Relaxed structures: CaSi on GaSb(001)

The contact is strained to fit the semiconductor's face, in one or more orientations, and the learned potential PET-MAD chose the terminations. DFT then relaxed each cell, with the semiconductor's middle held.

A periodic cell with two interfaces (Ca27Ga28Sb32Si18), relaxed in r2SCAN:
105
Lattice="4.3361 4.3361 0 -8.6722 8.6722 0 -0.381 -0.38 39.3995" pbc="T T T"
Ga -2.168 2.168 0.766
Ga 2.168 2.168 0.766
Ga -6.504 6.504 0.766
Ga -2.168 6.504 0.766
Sb -2.168 4.336 2.3
Sb 2.168 4.336 2.3
Sb -6.504 8.672 2.3
Sb -2.168 8.672 2.3
Ga 0 0 3.833
Ga -4.336 4.336 3.833
Ga 0 4.336 3.833
Ga -4.336 8.672 3.833
Sb 0 2.168 5.366
Sb -4.336 6.504 5.366
Sb 0 6.504 5.366
Sb -4.336 10.84 5.366
Ga -2.22 2.152 6.91
Ga -2.127 6.427 6.889
Ga -6.553 6.492 6.889
Ga -6.464 10.852 6.903
Sb -2.11 8.619 8.389
Sb -6.412 8.662 8.42
Sb -2.066 4.285 8.482
Sb 2.212 4.339 8.491
Ga 0.106 0.889 9.8
Ga -4.257 5.189 9.756
Ga -4.252 7.788 9.895
Ga 0.095 3.506 10.004
Ca -2.685 10.65 10.815
Ca 1.794 6.376 11.34
Sb -4.496 12.727 12.195
Sb -0.408 8.706 12.254
Sb -4.541 8.545 12.416
Sb -0.266 4.184 12.565
Ca 1.933 1.988 12.905
Ca -2.417 6.4 12.993
Ca -6.403 6.565 14.224
Ca -0.9 0.686 14.892
Ca -3.606 3.464 14.855
Si 1.299 2.665 15.95
Si -1.616 5.609 15.955
Si -4.535 8.446 15.993
Si -4.033 6.075 16.477
Si -6.905 8.93 16.481
Si -1.092 3.212 16.569
Ca -1.92 8.221 17.596
Ca -4.751 11.046 17.591
Ca 0.98 5.288 17.698
Ca 0.489 1.882 18.833
Ca -2.418 4.789 18.83
Ca -5.314 7.655 18.861
Si 2.611 4.011 20.005
Si -0.292 6.909 20.011
Si -3.187 9.785 19.984
Si 0.206 4.508 20.635
Si -2.691 7.394 20.573
Si -5.574 10.283 20.57
Ca -4.87 5.193 21.735
Ca -7.776 8.102 21.732
Ca -2.008 2.293 21.811
Ca 1.865 3.204 22.94
Ca -1.097 6.164 22.953
Ca -3.972 8.994 22.965
Si -0.361 1.031 24.101
Si -3.268 3.94 24.124
Si -6.116 6.859 24.111
Si -1.364 8.763 24.569
Si -4.214 11.613 24.581
Si 1.59 5.887 24.811
Ca -0.598 3.671 25.642
Ca -6.678 9.274 26.033
Ca -3.704 6.291 26.087
Ca -2.904 10.083 26.818
Ca 1.558 5.948 27.981
Sb -0.687 8.312 28.342
Sb -4.709 12.438 28.331
Sb -4.819 8.171 28.478
Sb -0.58 3.757 28.661
Ca 1.681 1.688 29.537
Ca -2.646 5.825 29.616
Ca -6.925 6.468 30.051
Ga 3.208 4.094 30.923
Ga -1.128 8.274 30.964
Ga 0.518 4.058 31.083
Ga -3.9 8.282 31.103
Sb -0.353 1.855 32.447
Sb -4.716 6.092 32.465
Sb -0.385 6.169 32.455
Sb -4.738 10.515 32.455
Ga 1.787 1.788 34.034
Ga -2.549 6.124 34.034
Ga 1.787 6.124 34.034
Ga -2.549 10.46 34.034
Sb -2.549 3.956 35.567
Sb 1.787 3.956 35.567
Sb -6.885 8.292 35.567
Sb -2.549 8.292 35.567
Ga -0.381 3.956 37.1
Ga 3.955 3.956 37.1
Ga -4.717 8.292 37.1
Ga -0.381 8.292 37.1
Sb -0.381 1.788 38.633
Sb -4.717 6.124 38.633
Sb -0.381 6.124 38.633
Sb -4.717 10.46 38.633

A periodic cell with two interfaces (Ca43Ga47Sb52Si30), relaxed in r2SCAN:
172
Lattice="4.3361 8.6722 0 -8.6722 8.6722 0 3.9883 2.0793 42.062" pbc="T T T"
Ga -2.168 6.504 0.766
Ga 2.168 6.504 0.766
Ga -6.504 10.84 0.766
Ga -2.168 10.84 0.766
Ga 2.168 10.84 0.766
Ga -2.168 15.176 0.766
Sb -2.168 4.336 2.3
Sb 2.168 4.336 2.3
Sb -6.504 8.672 2.3
Sb -2.168 8.672 2.3
Sb 2.168 8.672 2.3
Sb -2.168 13.008 2.3
Ga 0 4.336 3.833
Ga -4.336 8.672 3.833
Ga 0 8.672 3.833
Ga 4.336 8.672 3.833
Ga -4.336 13.008 3.833
Ga 0 13.008 3.833
Sb 0 2.168 5.366
Sb -4.336 6.504 5.366
Sb 0 6.504 5.366
Sb -4.336 10.84 5.366
Sb 0 10.84 5.366
Sb -4.336 15.176 5.366
Ga 2.149 10.948 6.793
Ga -6.471 10.964 6.833
Ga 2.169 6.509 6.89
Ga -2.162 15.101 6.916
Ga -2.176 6.571 7
Ga -2.181 10.713 6.987
Sb -6.507 8.8 8.34
Sb 2.212 8.817 8.278
Sb -2.305 4.306 8.426
Sb 2.26 4.326 8.538
Sb -2.241 12.868 8.557
Sb -1.972 8.622 8.702
Ca -4.287 15.396 9.311
Ga -0.066 3.773 9.71
Ga 4.343 9.871 9.729
Ga -4.421 8.475 9.854
Ga -0.081 12.79 10.139
Ga -4.258 12.799 10.536
Ca 0.957 8.26 10.885
Sb -4.636 6.373 11.521
Sb -4.745 10.439 11.703
Sb -0.313 5.511 11.763
Sb 4.077 8.436 12.004
Ca -2.287 8.286 12.095
Sb -0.192 10.918 12.072
Ca 2.333 4.26 12.922
Ca 3.019 11.253 12.939
Ca -2.977 14.609 12.925
Ca -6.555 9.25 14.065
Ca -2.968 11.036 14.214
Ca 0.29 13.06 14.199
Ca 2.752 7.67 14.543
Ca -0.615 5.92 14.646
Si 0.7 3.175 15.436
Si -4.477 13.635 15.4
Si -1.904 8.511 15.466
Si 1.534 10.207 15.61
Si -1.085 15.408 15.59
Si 2.683 12.261 16.042
Si 1.858 5.245 16.061
Si -4.246 8.793 16.088
Si -3.404 15.737 16.082
Si -0.759 10.561 16.182
Ca 4.002 9.659 17.311
Ca -5.535 11.349 17.251
Ca -2.061 13.124 17.293
Ca -2.961 6.212 17.361
Ca 0.511 7.956 17.392
Ca 0.189 4.288 18.456
Ca 3.633 6.004 18.456
Ca -2.429 9.49 18.49
Ca 1.047 11.243 18.52
Ca -1.561 16.427 18.499
Si 1.484 1.681 19.688
Si 2.343 8.608 19.728
Si -3.724 12.078 19.666
Si -0.235 13.81 19.73
Si -1.11 6.853 19.752
Si 2.614 3.754 20.273
Si -3.448 7.202 20.337
Si 0.014 8.942 20.334
Si 3.478 10.697 20.27
Si -2.58 14.136 20.277
Ca 4.798 8.059 21.446
Ca -4.747 9.804 21.474
Ca -1.286 11.53 21.512
Ca 1.322 6.314 21.556
Ca 2.187 13.248 21.607
Ca 0.983 2.708 22.682
Ca 1.847 9.633 22.692
Ca -4.227 13.131 22.672
Ca -0.776 14.838 22.738
Ca -1.6 7.876 22.762
Si -2.959 10.489 23.778
Si -2.049 17.41 23.79
Si 3.189 7.064 23.854
Si -0.28 5.224 24.02
Si 0.531 12.219 24.01
Si 4.305 9.127 24.295
Si -1.864 12.583 24.435
Si 0.866 7.346 24.531
Si -5.274 10.758 24.526
Si 1.703 14.254 24.667
Ca 2.435 4.795 25.602
Ca -3.909 8.288 25.584
Ca -0.569 9.997 25.637
Ca 3.075 11.423 25.891
Ca -3.106 15.606 25.96
Ca -0.74 6.372 26.91
Sb -3.022 12.481 26.894
Ca -0.064 13.445 27.174
Ca -5.76 10.563 27.727
Sb 0.865 10.741 28.22
Sb 4.47 8.715 28.394
Sb 1.392 4.657 28.468
Sb -0.398 16.292 28.564
Ca -2.08 9.42 29.11
Ca 4.586 5.742 29.358
Ga 1.952 14.904 29.512
Ca 1.615 8.099 29.593
Ca 3.693 11.367 29.869
Sb -3.887 11.52 30.293
Ga 0.832 12.623 30.328
Ga -2.373 17.003 30.332
Ga 2.331 3.985 30.954
Ga -1.568 12.646 31.062
Sb -2.428 7.336 32.027
Sb 1.651 10.519 32.001
Sb 2.019 6.354 32.091
Sb 6.074 10.392 32.157
Sb -2.41 14.989 32.163
Ga -2.663 10.183 32.423
Ga -0.299 6.519 33.53
Ga -0.49 10.81 33.534
Ga 3.784 10.74 33.6
Ga -0.171 15.217 33.593
Ga 4.066 6.382 33.722
Ga -4.698 10.646 33.693
Sb -0.319 12.973 35.094
Sb 3.973 12.972 35.082
Sb 3.993 4.188 35.174
Sb -0.331 8.644 35.16
Sb 3.984 8.593 35.177
Sb -0.377 17.231 35.269
Ga 1.82 4.247 36.696
Ga -2.516 8.583 36.696
Ga 1.82 8.583 36.696
Ga 6.156 8.583 36.696
Ga -2.516 12.919 36.696
Ga 1.82 12.919 36.696
Sb 1.82 6.415 38.229
Sb -2.516 10.751 38.229
Sb 1.82 10.751 38.229
Sb 6.156 10.751 38.229
Sb -2.516 15.087 38.229
Sb 1.82 15.087 38.229
Ga -0.348 6.415 39.762
Ga 3.988 6.415 39.762
Ga -4.684 10.751 39.762
Ga -0.348 10.751 39.762
Ga 3.988 10.751 39.762
Ga -0.348 15.087 39.762
Sb 3.988 4.247 41.296
Sb -0.348 8.583 41.296
Sb 3.988 8.583 41.296
Sb -0.348 12.919 41.296
Sb 3.988 12.919 41.296
Sb -0.348 17.256 41.296

A periodic cell with two interfaces (Ca23Ga28Sb32Si17), relaxed in r2SCAN:
100
Lattice="4.3361 4.3361 0 -8.6722 8.6722 0 -2.0084 4.9684 36.7933" pbc="T T T"
Ga -2.168 6.504 0.767
Ga 2.168 6.504 0.767
Ga -6.504 10.84 0.767
Ga -2.168 10.84 0.767
Sb -2.168 4.336 2.3
Sb 2.168 4.336 2.3
Sb -6.504 8.672 2.3
Sb -2.168 8.672 2.3
Ga 0 4.336 3.833
Ga -4.336 8.672 3.833
Ga 0 8.672 3.833
Ga -4.336 13.008 3.833
Sb 0 2.168 5.366
Sb -4.336 6.504 5.366
Sb 0 6.504 5.366
Sb -4.336 10.84 5.366
Ga -2.174 6.473 6.89
Ga 2.177 6.503 6.904
Ga -6.514 10.842 6.914
Ga -2.169 10.865 6.904
Sb -2.156 4.318 8.448
Sb -2.239 8.659 8.366
Sb 2.225 4.346 8.459
Sb -6.54 8.693 8.468
Ga -0.098 8.551 9.86
Ga 0.07 4.359 9.977
Ga -4.354 8.836 9.971
Ga -4.321 12.993 10.106
Sb -4.291 6.477 11.277
Sb -0.004 6.541 11.595
Sb -8.545 10.918 11.738
Sb -4.314 10.796 11.755
Ca -2.153 4.335 12.277
Ca -6.411 13.21 12.602
Ca -6.51 8.553 12.776
Ca -2.394 7.485 13.476
Si -0.91 10.107 13.58
Ca -3.694 10.419 15.047
Si -0.895 5.525 15.227
Ca -8.21 11.516 15.213
Si -4.963 7.435 15.261
Si -5.128 13.045 15.267
Ca 0.593 8.564 15.461
Si -1.261 10.302 17.133
Ca 1.633 5.687 17.157
Ca -2.582 7.212 17.186
Ca -7.023 8.698 17.167
Si -5.658 11.635 17.161
Si -1.343 4.349 17.306
Si -5.11 7.237 19.148
Ca -3.783 10.175 19.102
Si -0.749 5.795 19.176
Ca 0.586 8.772 19.231
Ca -8.11 11.62 19.161
Si -5.145 12.921 19.165
Si -1.343 10.205 21.083
Si -5.693 11.528 21.078
Si -1.223 4.55 21.211
Ca -2.692 7.279 21.157
Ca -2.742 12.901 21.154
Ca -6.9 14.426 21.155
Ca -8.043 11.37 22.942
Si -0.594 6.065 23.034
Si -5.194 7.203 23.023
Ca -3.856 10.061 23.135
Si -5.256 12.754 23.137
Ca 0.62 8.985 23.272
Si -0.875 4.366 24.671
Ca -6.758 14.864 24.969
Ca -2.077 6.977 25.638
Ca -1.821 11.495 25.826
Ca -6.177 11.537 26.049
Sb 0.198 9.074 26.577
Sb -4.057 9.305 26.625
Sb -4.044 13.705 26.621
Sb -8.635 13.515 27.03
Ga -1.91 9.272 28.288
Ga -6.15 13.748 28.336
Ga -2.198 4.93 28.419
Ga -6.287 9.316 28.359
Sb -2.033 7.144 29.896
Sb -6.316 11.522 29.862
Sb -1.987 11.458 29.864
Sb -6.361 15.818 29.943
Ga -4.176 7.136 31.428
Ga 0.16 7.136 31.428
Ga -8.513 11.472 31.428
Ga -4.176 11.472 31.428
Sb -4.176 9.304 32.961
Sb 0.16 9.304 32.961
Sb -8.513 13.641 32.961
Sb -4.176 13.641 32.961
Ga -2.008 4.968 34.494
Ga -6.345 9.304 34.494
Ga -2.008 9.304 34.494
Ga -6.345 13.641 34.494
Sb -2.008 7.136 36.027
Sb -6.345 11.472 36.027
Sb -2.008 11.472 36.027
Sb -6.345 15.809 36.027

A periodic cell with two interfaces (Ca42Ga50Sb54Si32), relaxed in r2SCAN:
178
Lattice="8.6722 0 0 0 13.0083 0 2.3389 2.8367 42.4991" pbc="T T T"
Ga 2.168 2.168 0.766
Ga 6.504 2.168 0.766
Ga 2.168 6.504 0.766
Ga 6.504 6.504 0.766
Ga 2.168 10.84 0.766
Ga 6.504 10.84 0.766
Sb 2.168 4.336 2.3
Sb 6.504 4.336 2.3
Sb 2.168 8.672 2.3
Sb 6.504 8.672 2.3
Sb 2.168 13.008 2.3
Sb 6.504 13.008 2.3
Ga 4.336 4.336 3.833
Ga 8.672 4.336 3.833
Ga 4.336 8.672 3.833
Ga 8.672 8.672 3.833
Ga 4.336 13.008 3.833
Ga 8.672 13.008 3.833
Sb 4.336 2.168 5.366
Sb 8.672 2.168 5.366
Sb 4.336 6.504 5.366
Sb 8.672 6.504 5.366
Sb 4.336 10.84 5.366
Sb 8.672 10.84 5.366
Ga 6.504 1.998 6.887
Ga 2.168 2.063 6.922
Ga 2.168 6.546 6.918
Ga 6.504 6.623 6.872
Ga 2.168 10.843 6.938
Ga 6.504 10.891 6.94
Sb 6.504 4.309 8.149
Sb 2.168 4.298 8.338
Sb 2.168 8.687 8.495
Sb 6.504 8.732 8.471
Sb 2.168 12.964 8.564
Sb 6.504 12.98 8.627
Ga 4.532 4.218 9.79
Ga 8.477 4.217 9.79
Ga 4.352 8.796 10.036
Ga 8.656 8.796 10.036
Ga 4.293 12.985 10.229
Ga 8.714 12.984 10.228
Sb 4.357 6.445 11.333
Sb 8.652 6.444 11.333
Ca 2.168 4.351 11.462
Sb 4.443 2.277 11.647
Sb 8.566 2.276 11.647
Sb 4.326 10.771 11.776
Sb 8.683 10.77 11.776
Ga 6.505 5.745 12.735
Ca 4.306 8.306 13.826
Ca 8.704 8.306 13.826
Ca 2.169 1.692 13.868
Ca 6.505 1.96 13.915
Ca 6.505 11.447 13.934
Ca 2.169 11.345 14.001
Ca 4.282 4.799 14.244
Ca 8.727 4.799 14.244
Si 6.505 6.629 15.203
Si 4.34 13.118 15.287
Si 8.669 13.118 15.287
Si 2.168 6.566 15.352
Si 2.169 8.885 15.994
Si 6.505 8.943 15.967
Si 4.337 2.367 16.086
Si 8.673 2.366 16.086
Ca 4.335 10.681 17.13
Ca 8.675 10.681 17.129
Ca 2.169 4.169 17.194
Ca 6.505 4.163 17.189
Ca 4.353 7.147 17.279
Ca 8.656 7.147 17.279
Ca 2.169 13.614 17.31
Ca 6.505 13.606 17.297
Si 2.169 8.927 18.443
Si 6.505 8.921 18.427
Si 4.339 2.397 18.499
Si 8.672 2.396 18.499
Si 2.168 11.2 19.241
Si 6.504 11.191 19.238
Si 4.338 4.685 19.269
Si 8.673 4.684 19.271
Ca 2.17 6.435 20.387
Ca 6.506 6.44 20.395
Ca 4.334 12.939 20.396
Ca 8.673 12.939 20.398
Ca 4.333 9.431 20.527
Ca 8.677 9.431 20.525
Ca 2.169 2.91 20.57
Ca 6.504 2.91 20.568
Si 4.34 4.657 21.711
Si 8.671 4.657 21.714
Si 2.167 11.187 21.676
Si 6.504 11.179 21.672
Si 4.339 6.928 22.478
Si 8.679 6.931 22.471
Si 2.168 13.487 22.489
Si 6.5 13.476 22.451
Ca 2.174 8.742 23.597
Ca 6.511 8.735 23.582
Ca 4.338 2.233 23.659
Ca 8.664 2.23 23.664
Ca 4.321 11.706 23.747
Ca 8.684 11.711 23.748
Ca 2.17 5.196 23.808
Ca 6.505 5.192 23.797
Si 4.343 6.973 24.927
Si 8.677 6.987 24.914
Si 2.173 13.48 24.95
Si 6.486 13.471 24.88
Si 4.335 9.295 25.581
Si 8.696 9.307 25.588
Si 2.192 2.777 25.745
Si 6.485 2.727 25.754
Ca 6.503 10.973 26.654
Ca 4.412 4.508 26.921
Ca 8.565 4.52 26.859
Ca 2.199 10.996 26.883
Ca 2.176 7.607 26.999
Ca 6.516 7.756 26.966
Ca 4.377 14.022 27.022
Ca 8.612 13.953 26.956
Ga 1.757 2.752 28.309
Sb 2.32 5.219 29.245
Sb 6.659 5.711 29.302
Sb 6.642 12.646 29.331
Sb 2.306 13.281 29.283
Sb 2.339 9.369 29.507
Sb 6.675 9.675 29.614
Ca 6.959 2.71 29.74
Ga 4.495 5.18 30.846
Ga 8.862 5.224 30.879
Ga 8.882 13.411 30.936
Ga 4.472 13.477 30.869
Ga 4.432 9.399 31.039
Ga 8.926 9.389 31.039
Sb 4.569 2.838 32.28
Sb 8.849 2.838 32.327
Sb 4.503 7.218 32.549
Sb 8.825 7.235 32.581
Sb 4.474 11.502 32.631
Sb 8.858 11.454 32.677
Ga 2.386 2.854 33.928
Ga 6.691 2.845 33.962
Ga 2.34 7.185 34.07
Ga 6.656 7.156 34.086
Ga 6.655 11.527 34.119
Ga 2.345 11.531 34.165
Sb 2.342 4.992 35.557
Sb 6.674 4.978 35.577
Sb 2.342 9.333 35.629
Sb 6.668 9.335 35.611
Sb 2.341 13.742 35.583
Sb 6.675 13.718 35.585
Ga 4.507 5.005 37.134
Ga 8.843 5.005 37.134
Ga 4.507 9.341 37.134
Ga 8.843 9.341 37.134
Ga 4.507 13.677 37.134
Ga 8.843 13.677 37.134
Sb 4.507 2.837 38.667
Sb 8.843 2.837 38.667
Sb 4.507 7.173 38.667
Sb 8.843 7.173 38.667
Sb 4.507 11.509 38.667
Sb 8.843 11.509 38.667
Ga 2.339 2.837 40.2
Ga 6.675 2.837 40.2
Ga 2.339 7.173 40.2
Ga 6.675 7.173 40.2
Ga 2.339 11.509 40.2
Ga 6.675 11.509 40.2
Sb 2.339 5.005 41.733
Sb 6.675 5.005 41.733
Sb 2.339 9.341 41.733
Sb 6.675 9.341 41.733
Sb 2.339 13.677 41.733
Sb 6.675 13.677 41.733
